Relaxed structures from a DFT study of the gas-phase protolysis RhH(CO)4 + N2H4 → Rh(NH2NH)(CO)4 + H2

They can include metastable forms and fragments. Learned potentials proposed many of the starting structures.

A free molecule (4 C, 3 H, 2 N, 4 O and 1 Rh atoms, singlet), relaxed in ωB97X-D3(BJ):
14
pbc="F F F"
Rh 0.228 0.565 0.304
C -0.485 -0.478 1.802
O -0.946 -1.099 2.637
C -0.753 2.112 -0.474
O -1.351 2.94 -0.968
C 1.414 1.644 1.419
O 2.095 2.257 2.089
C 1.685 -0.102 -0.892
O 2.475 -0.499 -1.605
N -1.07 -0.542 -0.874
H -1.98 -0.495 -0.431
N -0.795 -1.922 -1.021
H -0.37 -2.34 -0.196
H -0.148 -2.041 -1.791
